Relaxed structures from a DFT study of these cases:
- a 2-atom Sb cluster on bare β-Mo2N(001)
- a single Sb adatom on bare β-Mo2N(001)
- a 3-atom Sb cluster on bare β-Mo2N(001)
- a 4-atom Sb cluster on bare β-Mo2N(001)
- a 5-atom Sb cluster on bare β-Mo2N(001)
- a 6-atom Sb cluster on bare β-Mo2N(001)

They can include metastable forms and reference structures, such as a clean host or a free molecule. Learned potentials proposed many of the starting structures, and made any amorphous part.

A slab (Mo64N32Sb6), relaxed in PBEsol with the first 48 atoms held:
102
Lattice="12.0144 0 0 0 12.0144 0 0 0 24.9" pbc="T T F"
Mo 3.004 0 2
Mo 9.011 0 2
Mo 0 3.004 2
Mo 6.007 3.004 2
Mo 3.004 6.007 2
Mo 9.011 6.007 2
Mo 0 9.011 2
Mo 6.007 9.011 2
N 4.505 1.502 2.11
N 10.513 1.502 2.11
N 1.502 4.505 2.11
N 7.509 4.505 2.11
N 4.505 7.509 2.11
N 10.513 7.509 2.11
N 1.502 10.513 2.11
N 7.509 10.513 2.11
Mo 0 0 2.221
Mo 6.007 0 2.221
Mo 3.004 3.004 2.221
Mo 9.011 3.004 2.221
Mo 0 6.007 2.221
Mo 6.007 6.007 2.221
Mo 3.004 9.011 2.221
Mo 9.011 9.011 2.221
Mo 1.502 1.502 3.975
Mo 7.509 1.502 3.975
Mo 4.505 4.505 3.975
Mo 10.513 4.505 3.975
Mo 1.502 7.509 3.975
Mo 7.509 7.509 3.975
Mo 4.505 10.513 3.975
Mo 10.513 10.513 3.975
N 3.004 0 4.085
N 9.011 0 4.085
N 0 3.004 4.085
N 6.007 3.004 4.085
N 3.004 6.007 4.085
N 9.011 6.007 4.085
N 0 9.011 4.085
N 6.007 9.011 4.085
Mo 4.505 1.502 4.196
Mo 10.513 1.502 4.196
Mo 1.502 4.505 4.196
Mo 7.509 4.505 4.196
Mo 4.505 7.509 4.196
Mo 10.513 7.509 4.196
Mo 1.502 10.513 4.196
Mo 7.509 10.513 4.196
N 1.509 1.494 6.041
Mo 9.011 3.004 6.008
N 4.498 4.514 6.041
N 7.501 7.516 6.041
N 10.521 10.506 6.041
N 7.51 1.503 6.058
N 10.511 4.504 6.058
Mo 5.983 6.031 6.13
N 1.496 7.504 6.057
Mo 3.004 9.011 6.15
N 4.511 10.518 6.057
Mo 0.024 11.991 6.13
Mo 6.028 0.021 6.18
Mo 0.059 3.043 6.219
Mo 3.003 3.004 6.156
Mo 5.948 2.965 6.219
Mo 11.994 5.987 6.18
Mo 9.05 6.066 6.219
Mo 9.011 9.011 6.156
Mo 8.972 11.955 6.219
Mo 3.018 6.025 6.256
Mo 0.018 9.025 6.256
Mo 5.989 8.996 6.256
Mo 2.989 11.996 6.256
Mo 4.478 7.537 7.94
Mo 1.53 10.485 7.94
Mo 1.442 1.529 8.046
Mo 10.497 1.517 7.979
Mo 4.563 1.571 8.02
N 9.011 3.004 8.015
Mo 1.444 4.436 8.02
Mo 4.565 4.478 8.046
Mo 7.524 4.49 7.979
Mo 7.537 7.45 8.046
Mo 1.526 7.533 8.022
Mo 10.443 7.451 8.02
Mo 4.481 10.488 8.022
Mo 7.579 10.57 8.02
Mo 10.485 10.572 8.046
Mo 7.413 1.405 8.082
Mo 10.609 4.602 8.082
N 5.924 6.09 8.227
N 0.083 11.931 8.227
N 3.004 3.003 8.253
N 0.081 6.088 8.297
N 9.011 9.011 8.253
N 5.926 11.934 8.297
N 3.004 9.011 8.352
Sb 9.075 0.11 9.969
Sb 11.904 2.94 9.969
Sb 6.118 3.067 9.969
Sb 8.947 5.897 9.969
Sb 8.033 2.026 11.933
Sb 9.989 3.981 11.933

A slab (Mo64N32Sb6), relaxed in PBEsol with the first 48 atoms held:
102
Lattice="12.0144 0 0 0 12.0144 0 0 0 24.9" pbc="T T F"
Mo 3.004 0 2
Mo 9.011 0 2
Mo 0 3.004 2
Mo 6.007 3.004 2
Mo 3.004 6.007 2
Mo 9.011 6.007 2
Mo 0 9.011 2
Mo 6.007 9.011 2
N 4.505 1.502 2.11
N 10.513 1.502 2.11
N 1.502 4.505 2.11
N 7.509 4.505 2.11
N 4.505 7.509 2.11
N 10.513 7.509 2.11
N 1.502 10.513 2.11
N 7.509 10.513 2.11
Mo 0 0 2.221
Mo 6.007 0 2.221
Mo 3.004 3.004 2.221
Mo 9.011 3.004 2.221
Mo 0 6.007 2.221
Mo 6.007 6.007 2.221
Mo 3.004 9.011 2.221
Mo 9.011 9.011 2.221
Mo 1.502 1.502 3.975
Mo 7.509 1.502 3.975
Mo 4.505 4.505 3.975
Mo 10.513 4.505 3.975
Mo 1.502 7.509 3.975
Mo 7.509 7.509 3.975
Mo 4.505 10.513 3.975
Mo 10.513 10.513 3.975
N 3.004 0 4.085
N 9.011 0 4.085
N 0 3.004 4.085
N 6.007 3.004 4.085
N 3.004 6.007 4.085
N 9.011 6.007 4.085
N 0 9.011 4.085
N 6.007 9.011 4.085
Mo 4.505 1.502 4.196
Mo 10.513 1.502 4.196
Mo 1.502 4.505 4.196
Mo 7.509 4.505 4.196
Mo 4.505 7.509 4.196
Mo 10.513 7.509 4.196
Mo 1.502 10.513 4.196
Mo 7.509 10.513 4.196
N 1.493 1.496 6.033
Mo 2.98 2.99 6.011
Mo 9.035 3.017 6.014
N 10.524 4.511 6.033
N 7.516 1.501 6.051
N 4.5 4.505 6.052
N 1.499 7.512 6.051
N 7.506 7.505 6.055
Mo 3.005 9.015 6.129
Mo 9.011 9.007 6.13
N 4.511 10.517 6.055
N 10.518 10.509 6.052
Mo 8.999 0 6.25
Mo 0.001 3.003 6.215
Mo 6.008 3.003 6.209
Mo 3.018 6.008 6.249
Mo 5.995 6.015 6.177
Mo 9.05 6.037 6.238
Mo 11.995 6.022 6.159
Mo 0.001 9.011 6.223
Mo 6.008 9.011 6.237
Mo 0.022 11.999 6.159
Mo 2.967 11.986 6.238
Mo 6.021 12.006 6.179
Mo 1.466 1.394 8.041
Mo 10.453 1.445 7.952
Mo 4.469 1.575 8
N 2.926 3.024 8.032
N 9.09 2.984 8.037
Mo 7.547 4.433 7.998
Mo 1.564 4.563 7.952
Mo 10.549 4.614 8.041
Mo 1.544 7.45 8.049
Mo 4.422 7.467 8.003
Mo 10.463 7.496 7.996
Mo 1.554 10.526 7.995
Mo 7.594 10.553 8.004
Mo 10.473 10.573 8.05
Mo 7.446 1.439 8.096
Mo 4.57 4.57 8.097
Mo 7.547 7.411 8.062
Mo 4.471 10.614 8.064
N 3.006 9.023 8.234
N 9.011 9 8.235
N 6.012 6.043 8.274
N 0.009 6.056 8.273
N 6.006 11.979 8.276
N 12.007 11.966 8.273
Sb 3.041 0.124 9.967
Sb 9.022 0.086 9.988
Sb 2.994 5.926 9.988
Sb 8.975 5.883 9.967
Sb 4.595 2.97 10.503
Sb 7.404 3.039 10.5

A slab (Mo64N32Sb6), relaxed in PBEsol with the first 48 atoms held:
102
Lattice="12.0144 0 0 0 12.0144 0 0 0 24.9" pbc="T T F"
Mo 3.004 0 2
Mo 9.011 0 2
Mo 0 3.004 2
Mo 6.007 3.004 2
Mo 3.004 6.007 2
Mo 9.011 6.007 2
Mo 0 9.011 2
Mo 6.007 9.011 2
N 4.505 1.502 2.11
N 10.513 1.502 2.11
N 1.502 4.505 2.11
N 7.509 4.505 2.11
N 4.505 7.509 2.11
N 10.513 7.509 2.11
N 1.502 10.513 2.11
N 7.509 10.513 2.11
Mo 0 0 2.221
Mo 6.007 0 2.221
Mo 3.004 3.004 2.221
Mo 9.011 3.004 2.221
Mo 0 6.007 2.221
Mo 6.007 6.007 2.221
Mo 3.004 9.011 2.221
Mo 9.011 9.011 2.221
Mo 1.502 1.502 3.975
Mo 7.509 1.502 3.975
Mo 4.505 4.505 3.975
Mo 10.513 4.505 3.975
Mo 1.502 7.509 3.975
Mo 7.509 7.509 3.975
Mo 4.505 10.513 3.975
Mo 10.513 10.513 3.975
N 3.004 0 4.085
N 9.011 0 4.085
N 0 3.004 4.085
N 6.007 3.004 4.085
N 3.004 6.007 4.085
N 9.011 6.007 4.085
N 0 9.011 4.085
N 6.007 9.011 4.085
Mo 4.505 1.502 4.196
Mo 10.513 1.502 4.196
Mo 1.502 4.505 4.196
Mo 7.509 4.505 4.196
Mo 4.505 7.509 4.196
Mo 10.513 7.509 4.196
Mo 1.502 10.513 4.196
Mo 7.509 10.513 4.196
N 7.502 1.509 6.042
N 10.52 4.499 6.042
N 1.508 7.502 6.042
Mo 9.011 9.011 5.989
N 4.499 10.519 6.042
Mo 5.988 0.019 6.127
N 1.496 1.496 6.058
Mo 3.004 3.003 6.147
N 4.511 4.511 6.058
Mo 0.019 5.989 6.127
N 7.51 7.51 6.058
N 10.512 10.512 6.058
Mo 9.053 0.062 6.22
Mo 9.011 3.004 6.158
Mo 8.969 5.945 6.219
Mo 6.026 6.026 6.177
Mo 3.003 9.011 6.158
Mo 5.945 8.969 6.22
Mo 0.062 9.053 6.22
Mo 11.996 11.996 6.177
Mo 3.018 0.016 6.258
Mo 0.015 3.018 6.258
Mo 5.992 2.99 6.258
Mo 2.99 5.992 6.258
Mo 4.478 1.529 7.936
Mo 1.529 4.478 7.935
Mo 7.538 1.441 8.046
Mo 10.441 1.443 8.018
Mo 1.529 1.529 8.02
Mo 4.478 4.478 8.02
Mo 7.581 4.565 8.018
Mo 10.483 4.567 8.047
Mo 1.441 7.539 8.047
Mo 10.493 7.529 7.972
Mo 4.565 7.581 8.018
N 9.011 9.011 7.997
Mo 1.442 10.441 8.018
Mo 4.566 10.483 8.047
Mo 7.529 10.493 7.971
Mo 7.407 7.406 8.078
Mo 10.616 10.615 8.078
N 5.923 0.084 8.226
N 0.084 5.923 8.226
N 0.084 0.084 8.299
N 9.011 3.003 8.257
N 5.923 5.924 8.299
N 3.003 9.011 8.257
N 3.004 3.004 8.358
Sb 9.072 6.13 9.969
Sb 11.892 8.949 9.969
Sb 6.13 9.072 9.968
Sb 8.949 11.892 9.968
Sb 8.033 8.035 11.943
Sb 9.989 9.992 11.943

A slab (Mo64N32Sb6, net moment 0.4 μB), relaxed in r2SCAN+rVV10 with the first 48 atoms held:
102
Lattice="12.0144 0 0 0 12.0144 0 0 0 24.9" pbc="T T F"
Mo 3.004 0 2
Mo 9.011 0 2
Mo 0 3.004 2
Mo 6.007 3.004 2
Mo 3.004 6.007 2
Mo 9.011 6.007 2
Mo 0 9.011 2
Mo 6.007 9.011 2
N 4.505 1.502 2.11
N 10.513 1.502 2.11
N 1.502 4.505 2.11
N 7.509 4.505 2.11
N 4.505 7.509 2.11
N 10.513 7.509 2.11
N 1.502 10.513 2.11
N 7.509 10.513 2.11
Mo 0 0 2.221
Mo 6.007 0 2.221
Mo 3.004 3.004 2.221
Mo 9.011 3.004 2.221
Mo 0 6.007 2.221
Mo 6.007 6.007 2.221
Mo 3.004 9.011 2.221
Mo 9.011 9.011 2.221
Mo 1.502 1.502 3.975
Mo 7.509 1.502 3.975
Mo 4.505 4.505 3.975
Mo 10.513 4.505 3.975
Mo 1.502 7.509 3.975
Mo 7.509 7.509 3.975
Mo 4.505 10.513 3.975
Mo 10.513 10.513 3.975
N 3.004 0 4.085
N 9.011 0 4.085
N 0 3.004 4.085
N 6.007 3.004 4.085
N 3.004 6.007 4.085
N 9.011 6.007 4.085
N 0 9.011 4.085
N 6.007 9.011 4.085
Mo 4.505 1.502 4.196
Mo 10.513 1.502 4.196
Mo 1.502 4.505 4.196
Mo 7.509 4.505 4.196
Mo 4.505 7.509 4.196
Mo 10.513 7.509 4.196
Mo 1.502 10.513 4.196
Mo 7.509 10.513 4.196
N 1.494 1.502 6.048
Mo 2.978 2.991 5.986
Mo 9.033 3.016 5.987
N 10.517 4.503 6.049
N 7.515 1.504 6.078
N 4.496 4.5 6.078
N 1.494 7.507 6.066
N 7.5 7.504 6.068
Mo 3.006 9.014 6.123
Mo 9.008 9.007 6.122
N 4.511 10.516 6.07
N 10.518 10.512 6.067
Mo 6.007 3.005 6.247
Mo 12.013 3.003 6.246
Mo 5.993 6.016 6.2
Mo 11.987 6.022 6.177
Mo 0.001 9.012 6.25
Mo 0.027 11.999 6.179
Mo 6.022 12.004 6.2
Mo 3.02 6.007 6.28
Mo 9.054 6.039 6.265
Mo 6.007 9.011 6.272
Mo 2.959 11.982 6.267
Mo 8.993 12.013 6.279
Mo 10.442 1.45 7.969
Mo 4.458 1.587 8.022
N 2.922 3.023 8.018
N 9.09 2.984 8.02
Mo 7.554 4.422 8.025
Mo 1.571 4.558 7.968
Mo 4.412 7.469 8.024
Mo 10.459 7.504 8.017
Mo 1.556 10.518 8.015
Mo 7.604 10.553 8.024
Mo 1.448 1.372 8.072
Mo 7.429 1.42 8.137
Mo 4.586 4.586 8.137
Mo 10.565 4.635 8.072
Mo 1.541 7.44 8.075
Mo 7.549 7.392 8.091
Mo 4.468 10.63 8.092
Mo 10.475 10.582 8.076
N 3.007 9.023 8.24
N 9.007 9 8.24
N 0.016 6.068 8.309
N 6.015 6.052 8.318
N 5.999 11.971 8.318
N 11.999 11.953 8.312
Sb 3.034 0.13 10.014
Sb 9.035 0.086 10.036
Sb 2.983 5.92 10.038
Sb 8.987 5.886 10.013
Sb 7.399 3.038 10.547
Sb 4.593 2.971 10.554

A slab (Mo64N32Sb6), relaxed in RPBE with the first 48 atoms held:
102
Lattice="12.0144 0 0 0 12.0144 0 0 0 24.9" pbc="T T F"
Mo 3.004 0 2
Mo 9.011 0 2
Mo 0 3.004 2
Mo 6.007 3.004 2
Mo 3.004 6.007 2
Mo 9.011 6.007 2
Mo 0 9.011 2
Mo 6.007 9.011 2
N 4.505 1.502 2.11
N 10.513 1.502 2.11
N 1.502 4.505 2.11
N 7.509 4.505 2.11
N 4.505 7.509 2.11
N 10.513 7.509 2.11
N 1.502 10.513 2.11
N 7.509 10.513 2.11
Mo 0 0 2.221
Mo 6.007 0 2.221
Mo 3.004 3.004 2.221
Mo 9.011 3.004 2.221
Mo 0 6.007 2.221
Mo 6.007 6.007 2.221
Mo 3.004 9.011 2.221
Mo 9.011 9.011 2.221
Mo 1.502 1.502 3.975
Mo 7.509 1.502 3.975
Mo 4.505 4.505 3.975
Mo 10.513 4.505 3.975
Mo 1.502 7.509 3.975
Mo 7.509 7.509 3.975
Mo 4.505 10.513 3.975
Mo 10.513 10.513 3.975
N 3.004 0 4.085
N 9.011 0 4.085
N 0 3.004 4.085
N 6.007 3.004 4.085
N 3.004 6.007 4.085
N 9.011 6.007 4.085
N 0 9.011 4.085
N 6.007 9.011 4.085
Mo 4.505 1.502 4.196
Mo 10.513 1.502 4.196
Mo 1.502 4.505 4.196
Mo 7.509 4.505 4.196
Mo 4.505 7.509 4.196
Mo 10.513 7.509 4.196
Mo 1.502 10.513 4.196
Mo 7.509 10.513 4.196
N 1.492 1.492 6.086
N 7.515 1.502 6.11
Mo 2.985 2.989 6.114
Mo 9.029 3.018 6.113
N 4.5 4.505 6.109
N 10.523 4.514 6.087
N 1.502 7.51 6.114
N 7.502 7.503 6.122
N 4.513 10.518 6.122
N 10.513 10.511 6.114
Mo 11.996 6.019 6.24
Mo 3.006 9.012 6.233
Mo 9.008 9.009 6.233
Mo 0.019 12.002 6.24
Mo 6.019 0.005 6.276
Mo 9.006 0.004 6.33
Mo 0 3.003 6.289
Mo 6.008 3.004 6.279
Mo 3.009 6.003 6.331
Mo 5.995 6.002 6.276
Mo 9.041 6.033 6.315
Mo 0 9.011 6.299
Mo 6.008 9.011 6.32
Mo 2.974 11.988 6.315
Mo 1.476 1.392 8.14
Mo 10.462 1.44 8.071
Mo 4.473 1.571 8.136
Mo 7.543 4.435 8.138
Mo 1.554 4.567 8.072
Mo 10.54 4.614 8.14
Mo 4.433 7.469 8.127
Mo 10.473 7.499 8.109
Mo 1.541 10.521 8.108
Mo 7.583 10.554 8.127
Mo 7.46 1.449 8.207
N 2.921 3.027 8.169
N 9.096 2.98 8.167
Mo 4.555 4.558 8.206
Mo 7.561 7.415 8.172
Mo 1.552 7.458 8.155
Mo 4.454 10.605 8.172
Mo 10.463 10.562 8.155
N 6.016 6.041 8.409
N 0.008 6.058 8.4
N 3.006 9.023 8.388
N 9.008 8.998 8.388
N 5.999 11.98 8.408
N 12.007 11.963 8.4
Sb 3.025 0.124 10.17
Sb 9.022 0.077 10.188
Sb 2.993 5.93 10.187
Sb 8.992 5.885 10.171
Sb 4.591 2.981 10.718
Sb 7.44 3.025 10.72

A slab (Mo64N32Sb6, net moment 0.1 μB), relaxed in r2SCAN+rVV10 with the first 48 atoms held:
102
Lattice="12.0144 0 0 0 12.0144 0 0 0 24.9" pbc="T T F"
Mo 3.004 0 2
Mo 9.011 0 2
Mo 0 3.004 2
Mo 6.007 3.004 2
Mo 3.004 6.007 2
Mo 9.011 6.007 2
Mo 0 9.011 2
Mo 6.007 9.011 2
N 4.505 1.502 2.11
N 10.513 1.502 2.11
N 1.502 4.505 2.11
N 7.509 4.505 2.11
N 4.505 7.509 2.11
N 10.513 7.509 2.11
N 1.502 10.513 2.11
N 7.509 10.513 2.11
Mo 0 0 2.221
Mo 6.007 0 2.221
Mo 3.004 3.004 2.221
Mo 9.011 3.004 2.221
Mo 0 6.007 2.221
Mo 6.007 6.007 2.221
Mo 3.004 9.011 2.221
Mo 9.011 9.011 2.221
Mo 1.502 1.502 3.975
Mo 7.509 1.502 3.975
Mo 4.505 4.505 3.975
Mo 10.513 4.505 3.975
Mo 1.502 7.509 3.975
Mo 7.509 7.509 3.975
Mo 4.505 10.513 3.975
Mo 10.513 10.513 3.975
N 3.004 0 4.085
N 9.011 0 4.085
N 0 3.004 4.085
N 6.007 3.004 4.085
N 3.004 6.007 4.085
N 9.011 6.007 4.085
N 0 9.011 4.085
N 6.007 9.011 4.085
Mo 4.505 1.502 4.196
Mo 10.513 1.502 4.196
Mo 1.502 4.505 4.196
Mo 7.509 4.505 4.196
Mo 4.505 7.509 4.196
Mo 10.513 7.509 4.196
Mo 1.502 10.513 4.196
Mo 7.509 10.513 4.196
Mo 9.01 9.01 5.968
Mo 5.986 0.021 6.137
N 1.492 1.492 6.076
N 7.499 1.508 6.052
N 4.513 4.513 6.076
N 10.52 4.497 6.052
Mo 0.02 5.987 6.138
N 1.508 7.499 6.052
N 7.513 7.513 6.081
N 4.497 10.52 6.052
N 10.506 10.506 6.082
Mo 9.061 0.07 6.249
Mo 3.004 3.004 6.167
Mo 9.011 3.003 6.164
Mo 8.959 5.936 6.249
Mo 6.028 6.028 6.2
Mo 3.003 9.011 6.164
Mo 5.937 8.959 6.249
Mo 0.07 9.061 6.249
Mo 11.993 11.993 6.2
Mo 3.019 0.017 6.291
Mo 0.017 3.019 6.291
Mo 5.989 2.987 6.292
Mo 2.987 5.989 6.292
Mo 10.435 1.441 8.043
Mo 4.479 1.528 7.956
Mo 1.528 4.479 7.956
Mo 7.587 4.567 8.041
Mo 10.483 7.538 8.004
Mo 4.567 7.586 8.041
N 9.011 9.011 7.991
Mo 1.441 10.435 8.043
Mo 7.538 10.483 8.003
Mo 7.546 1.427 8.071
Mo 1.536 1.536 8.051
Mo 4.472 4.471 8.051
Mo 10.475 4.582 8.072
Mo 7.383 7.382 8.113
Mo 1.426 7.546 8.071
Mo 4.582 10.475 8.072
Mo 10.641 10.64 8.114
N 0.104 0.104 8.345
N 5.921 0.086 8.252
N 9.011 3.004 8.277
N 0.086 5.921 8.253
N 5.903 5.904 8.345
N 3.004 9.011 8.277
N 3.003 3.004 8.411
Sb 9.069 6.138 10.026
Sb 11.887 8.951 10.025
Sb 6.138 9.069 10.026
Sb 8.951 11.887 10.025
Sb 8.03 8.031 12.018
Sb 9.996 9.997 12.015

A slab (Mo64N32Sb6), relaxed in RPBE with the first 48 atoms held:
102
Lattice="12.0144 0 0 0 12.0144 0 0 0 24.9" pbc="T T F"
Mo 3.004 0 2
Mo 9.011 0 2
Mo 0 3.004 2
Mo 6.007 3.004 2
Mo 3.004 6.007 2
Mo 9.011 6.007 2
Mo 0 9.011 2
Mo 6.007 9.011 2
N 4.505 1.502 2.11
N 10.513 1.502 2.11
N 1.502 4.505 2.11
N 7.509 4.505 2.11
N 4.505 7.509 2.11
N 10.513 7.509 2.11
N 1.502 10.513 2.11
N 7.509 10.513 2.11
Mo 0 0 2.221
Mo 6.007 0 2.221
Mo 3.004 3.004 2.221
Mo 9.011 3.004 2.221
Mo 0 6.007 2.221
Mo 6.007 6.007 2.221
Mo 3.004 9.011 2.221
Mo 9.011 9.011 2.221
Mo 1.502 1.502 3.975
Mo 7.509 1.502 3.975
Mo 4.505 4.505 3.975
Mo 10.513 4.505 3.975
Mo 1.502 7.509 3.975
Mo 7.509 7.509 3.975
Mo 4.505 10.513 3.975
Mo 10.513 10.513 3.975
N 3.004 0 4.085
N 9.011 0 4.085
N 0 3.004 4.085
N 6.007 3.004 4.085
N 3.004 6.007 4.085
N 9.011 6.007 4.085
N 0 9.011 4.085
N 6.007 9.011 4.085
Mo 4.505 1.502 4.196
Mo 10.513 1.502 4.196
Mo 1.502 4.505 4.196
Mo 7.509 4.505 4.196
Mo 4.505 7.509 4.196
Mo 10.513 7.509 4.196
Mo 1.502 10.513 4.196
Mo 7.509 10.513 4.196
N 1.495 1.495 6.123
N 7.503 1.508 6.104
N 4.512 4.512 6.123
N 10.519 4.5 6.105
N 1.507 7.503 6.105
N 7.51 7.51 6.115
Mo 9.011 9.011 6.088
N 4.5 10.519 6.104
N 10.512 10.512 6.115
Mo 6.002 0.006 6.224
Mo 3.004 3.003 6.226
Mo 9.011 3.004 6.247
Mo 0.006 6.001 6.225
Mo 3.004 9.011 6.247
Mo 3.017 0.013 6.339
Mo 9.049 0.059 6.294
Mo 0.013 3.016 6.339
Mo 5.994 2.991 6.339
Mo 8.973 5.949 6.295
Mo 2.991 5.994 6.339
Mo 6.027 6.027 6.267
Mo 0.059 9.05 6.295
Mo 5.948 8.972 6.294
Mo 11.994 11.994 6.266
Mo 4.478 1.529 8.047
Mo 1.53 4.478 8.047
Mo 10.445 1.442 8.134
Mo 1.532 1.532 8.122
Mo 4.475 4.475 8.122
Mo 7.576 4.565 8.134
Mo 10.494 7.528 8.131
Mo 4.565 7.576 8.134
N 9.011 9.01 8.128
Mo 1.442 10.445 8.134
Mo 7.528 10.494 8.132
Mo 7.542 1.435 8.15
Mo 10.48 4.572 8.15
Mo 7.411 7.413 8.184
Mo 1.435 7.542 8.15
Mo 4.572 10.48 8.15
Mo 10.608 10.611 8.184
N 0.088 0.088 8.433
N 5.921 0.086 8.374
N 9.011 3.004 8.39
N 0.086 5.921 8.374
N 5.919 5.919 8.433
N 3.003 9.011 8.39
N 3.004 3.004 8.515
Sb 9.045 6.126 10.174
Sb 6.125 9.045 10.175
Sb 11.896 8.976 10.174
Sb 8.976 11.897 10.175
Sb 8.022 8.02 12.273
Sb 10.001 9.999 12.273
